Relaxed structures: P4/mmm MnPt(101) on Fm-3m DyH2(111)

3 cells of MnPt(101) on 7 of DyH2(111), with [1-3-1] along [2-31]; the film is strained by +4.8% and −1.2% in the plane and −1.9% along its normal. The learned potential PET-MAD placed the film on the substrate, for up to three pairs of terminations. DFT then relaxed up to 6 Å on each side of the interface, with the rest of the substrate held and the rest of the film rigid, and the same atoms of each slab alone.

The interface (28 Dy, 56 H, 36 Mn and 36 Pt atoms), relaxed in r2SCAN+rVV10:
156
Lattice="-1.8273 9.4947 0 -7.309 -6.3298 0 0 0 38.4" pbc="T T F"
H -7.315 -4.216 7.452
H -5.488 -1.051 7.452
H -1.833 -1.051 7.452
H -7.315 2.114 7.452
H -3.661 2.114 7.452
H -5.488 5.279 7.452
H -1.833 5.279 7.452
Dy -5.489 -3.168 8.383
Dy -7.316 -0.003 8.383
Dy -3.662 -0.003 8.383
Dy -0.007 -0.003 8.383
Dy -5.489 3.161 8.383
Dy -1.835 3.162 8.383
Dy -3.662 6.326 8.383
H -7.321 -2.113 9.063
H -3.666 -2.113 9.063
H -5.493 1.052 9.063
H -1.839 1.052 9.063
H -7.321 4.217 9.063
H -3.666 4.217 9.063
H -1.839 7.382 9.063
H -5.49 -3.166 10.572
H -7.317 -0.001 10.572
H -3.663 -0.001 10.572
H -0.009 -0.001 10.572
H -5.49 3.164 10.572
H -1.836 3.164 10.572
H -3.663 6.329 10.572
Dy -7.316 -2.113 11.351
Dy -3.661 -2.113 11.351
Dy -5.489 1.052 11.351
Dy -1.834 1.052 11.351
Dy -7.316 4.216 11.351
Dy -3.661 4.216 11.351
Dy -1.834 7.381 11.351
H -7.317 -4.221 12.099
H -5.49 -1.056 12.099
H -1.835 -1.056 12.099
H -7.317 2.109 12.099
H -3.662 2.109 12.099
H -5.49 5.274 12.099
H -1.835 5.274 12.099
H -7.3 -2.128 13.598
H -3.649 -2.117 13.582
H -5.474 1.046 13.594
H -1.829 1.037 13.597
H -7.314 4.224 13.587
H -3.654 4.213 13.6
H -1.833 7.377 13.593
Dy -7.324 -4.213 14.299
Dy -5.488 -1.052 14.28
Dy -1.833 -1.072 14.286
Dy -7.293 2.092 14.254
Dy -3.664 2.102 14.289
Dy -1.814 5.241 14.283
Dy -5.471 5.26 14.275
H -5.482 -3.164 15.052
H -7.317 -0.018 15.058
H -3.66 0.007 15.069
H -9.12 3.144 15.064
H -5.482 3.155 15.085
H -1.845 3.163 15.118
H -3.624 6.294 15.1
H -3.587 -2.107 16.433
H -5.52 -0.997 16.52
H -7.232 2.037 16.472
H -3.78 2.106 16.544
H -7.289 4.239 16.499
H -5.355 5.224 16.512
H -7.248 -4.095 16.614
H -1.762 -1.058 16.611
H -1.775 1.066 16.551
H -1.812 5.147 16.552
H -1.815 7.344 16.647
Dy -5.351 -3.141 17.29
Dy -7.349 0.006 17.328
Dy -3.59 -0.004 17.341
Dy -9.063 3.143 17.274
Dy -5.574 3.177 17.344
Dy -3.633 6.317 17.315
Dy -1.85 3.097 17.433
H -3.692 4.178 17.489
H -7.119 -2.09 17.942
H -5.497 1 17.886
Pt -7.476 2.875 19.737
Pt -3.852 -1.398 19.778
Pt -2.847 1.337 19.805
Pt -6.484 5.452 19.827
Mn -6.626 -1.85 19.886
Pt -8.514 0.293 19.851
Mn -5.58 0.825 19.854
Mn -7.407 -4.529 19.98
Mn -1.133 -0.83 20.003
Pt -2.021 4.028 20.034
Mn -4.618 3.447 20.089
Mn -3.847 6.063 20.173
Pt -6.415 -3.362 22.123
Mn -3.725 -2.844 22.139
Mn -8.236 -1.215 22.145
Pt -5.512 -0.731 22.093
Mn -2.798 -0.213 22.088
Mn -7.349 1.38 22.053
Pt -4.591 1.877 22.149
Mn -1.851 2.425 22.131
Mn -6.458 3.992 22.109
Pt -7.343 -6.016 22.163
Pt -2.79 7.202 22.24
Pt -3.713 4.546 22.271
Pt -7.175 -0.143 24.345
Pt -6.274 2.481 24.341
Pt -0.786 3.543 24.35
Mn -6.27 -4.894 24.353
Mn -5.365 -2.252 24.351
Pt -2.646 -1.724 24.371
Mn -4.449 0.363 24.354
Pt -1.716 0.901 24.353
Mn -3.529 2.989 24.387
Pt -5.39 5.129 24.377
Mn -2.604 5.654 24.403
Mn -1.681 8.295 24.379
Pt -5.19 -3.797 26.567
Mn -7.017 -1.687 26.567
Pt -4.276 -1.159 26.567
Mn -1.535 -0.632 26.567
Mn -6.103 0.951 26.567
Pt -3.362 1.478 26.567
Mn -0.622 2.006 26.567
Pt -7.93 3.061 26.567
Mn -5.19 3.588 26.567
Pt -2.449 4.116 26.567
Mn -4.276 6.226 26.567
Pt -1.535 6.753 26.567
Pt -6.902 -3.203 28.758
Mn -4.161 -2.676 28.758
Pt -5.988 -0.566 28.758
Mn -3.247 -0.038 28.758
Pt -0.507 0.489 28.758
Mn -7.816 1.544 28.758
Pt -5.075 2.072 28.758
Mn -2.334 2.599 28.758
Mn -6.902 4.181 28.758
Pt -4.161 4.709 28.758
Mn -1.42 5.236 28.758
Pt -3.248 7.346 28.758
Mn -6.787 -4.72 30.948
Mn -5.873 -2.083 30.948
Pt -3.133 -1.555 30.948
Pt -7.701 0.027 30.948
Mn -4.96 0.555 30.948
Pt -2.219 1.082 30.948
Pt -6.787 2.665 30.948
Mn -4.046 3.192 30.948
Pt -1.305 3.72 30.948
Pt -5.873 5.302 30.948
Mn -3.133 5.83 30.948
Mn -2.219 8.467 30.948

The strained slab of P4/mmm MnPt(101) alone (36 Mn and 36 Pt atoms), relaxed in r2SCAN+rVV10:
72
Lattice="-1.8273 9.4947 0 -7.309 -6.3298 0 0 0 24" pbc="T T F"
Mn -6.885 -1.891 6.432
Mn -1.403 -0.836 6.432
Mn -5.971 0.746 6.432
Mn -0.49 1.801 6.432
Mn -5.058 3.384 6.432
Mn -4.144 6.021 6.432
Pt -5.023 -4.013 6.53
Pt -4.109 -1.376 6.53
Pt -3.196 1.262 6.53
Pt -7.764 2.844 6.53
Pt -2.282 3.899 6.53
Pt -1.368 6.537 6.53
Pt -6.807 -3.395 8.69
Mn -4.047 -2.874 8.662
Pt -5.894 -0.758 8.69
Mn -3.133 -0.237 8.662
Pt -0.412 0.297 8.69
Mn -7.701 1.346 8.662
Pt -4.98 1.88 8.69
Mn -2.219 2.401 8.662
Mn -6.788 3.983 8.662
Pt -4.066 4.517 8.69
Mn -1.306 5.038 8.662
Pt -3.153 7.155 8.69
Mn -6.608 -4.941 10.884
Mn -5.694 -2.304 10.884
Pt -2.958 -1.775 10.895
Pt -7.526 -0.192 10.895
Mn -4.781 0.334 10.884
Pt -2.044 0.863 10.895
Pt -6.612 2.445 10.895
Mn -3.867 2.971 10.884
Pt -1.131 3.5 10.895
Pt -5.699 5.083 10.895
Mn -2.954 5.609 10.884
Mn -2.04 8.246 10.884
Pt -5.54 -3.834 13.095
Mn -7.367 -1.724 13.095
Pt -4.626 -1.197 13.095
Mn -1.885 -0.669 13.095
Mn -6.454 0.913 13.095
Pt -3.713 1.441 13.095
Mn -0.972 1.968 13.095
Pt -8.281 3.023 13.095
Mn -5.54 3.551 13.095
Pt -2.799 4.078 13.095
Mn -4.626 6.188 13.095
Pt -1.885 6.715 13.095
Pt -7.252 -3.241 15.286
Mn -4.511 -2.713 15.286
Pt -6.339 -0.604 15.286
Mn -3.598 -0.076 15.286
Pt -0.857 0.451 15.286
Mn -8.166 1.506 15.286
Pt -5.425 2.034 15.286
Mn -2.684 2.561 15.286
Mn -7.252 4.144 15.286
Pt -4.511 4.671 15.286
Mn -1.771 5.199 15.286
Pt -3.598 7.309 15.286
Mn -7.137 -4.758 17.476
Mn -6.224 -2.12 17.476
Pt -3.483 -1.593 17.476
Pt -8.051 -0.01 17.476
Mn -5.31 0.517 17.476
Pt -2.569 1.045 17.476
Pt -7.137 2.627 17.476
Mn -4.397 3.155 17.476
Pt -1.656 3.682 17.476
Pt -6.224 5.264 17.476
Mn -3.483 5.792 17.476
Mn -2.569 8.429 17.476
